Hexagonal ZnCrN2 from first principles

ZnCrN2 was derived from ZnWN2 (P63mc; itself a constructed crystal) by replacing W by Cr.

How was it computed?
r2SCAN: meta-GGA DFT (VASP), gave the structure
HSE06: hybrid DFT (VASP), at the r2SCAN geometry
PBEsol: plane-wave DFT (VASP), relaxed for itself

Computing times, on virtual CPUs of a shared Intel Xeon server
Method | k-points | One run
r2SCAN (VASP) | 14×14×3 | not given
r2SCAN (GPAW) | 14×14×3 | 2 min on 8 CPUs
PBEsol (VASP) | 14×14×3 | not given
r2SCAN+rVV10 (VASP) | 14×14×3 | not given
HSE06 (VASP) | 14×14×4 | not given
RPA@r2SCAN (VASP) | n/a | not given
PBEsol+DMFT (w2dynamics) | 14×14×4 | not given
One run is the wall time to compute the 8-atom cell from scratch, at fixed geometry with those k-points, plus any analysis of its bands, orbitals and charges, which differs between methods. HSE06 (VASP) takes its exact exchange from every second k-point along each axis. The RPA's time for a cell covers about twenty starts of its program, on the primitive cell and several k-meshes, which count as one run. DMFT's k-points and times are for primitive cells, which can have fewer atoms, and one run covers its bands and all the iterations of its loop.

The properties listed below are for a state with no moment on Cr. The density of states is a broadened average over interpolated bands, and can be 20% or more from the value at the Fermi level itself.

Where are the atoms?
The crystal is hexagonal (P63mc). Its primitive cell in POSCAR format:
ZnCrN2
1.0
2.7671 0 0
-1.3836 2.3964 0
0 0 11.176
N Zn Cr
4 2 2
Direct
0.3333 0.6667 0.6201
0.6667 0.3333 0.1201
0.3333 0.6667 0.831
0.6667 0.3333 0.331
0.3333 0.6667 0.0001
0.6667 0.3333 0.5001
0.3333 0.6667 0.2298
0.6667 0.3333 0.7298

What does the calculation predict?
Method | Band gap (eV) | Formation energy (eV/atom) | Volume per atom (Å³) | Density of states within 0.4 eV of E_F (states/eV per atom)
r2SCAN | 0.07 | −0.215 | 9.26 | n/a
HSE06 | 0.75 | n/a | n/a | n/a
PBEsol | 0.00 | −0.336 | 9.08 | 0.11

Dynamical mean-field theory (PBEsol+DMFT in w2dynamics; U = 5.7 eV and J = 0.7 eV on Cr d; a static U of 6 eV on N p) describes the paramagnet at 600 K. Such results depend on U and J, and a gap is typically 0.6 eV off. The paramagnet is an insulator, whose states are 70% Cr d just below the gap and 75% just above. It has a gap of about 0.3 eV and no large unscreened d moment.

What is known of its stability?
At 0 K, the machine-learned potential PET-OMat-S finds no imaginary vibration in a supercell of 32 atoms. The RPA's numerical error is about 5 meV per atom in a crystal with a clear gap and 15 in one without, or at times three times that, so it doesn't resolve smaller differences. Its formation energies count from magnetic elements whose own energies can be 0.1 to 0.2 eV per atom off. In RPA@r2SCAN (VASP), at the r2SCAN geometry, this crystal's formation energy from the elements is −0.165 eV/atom.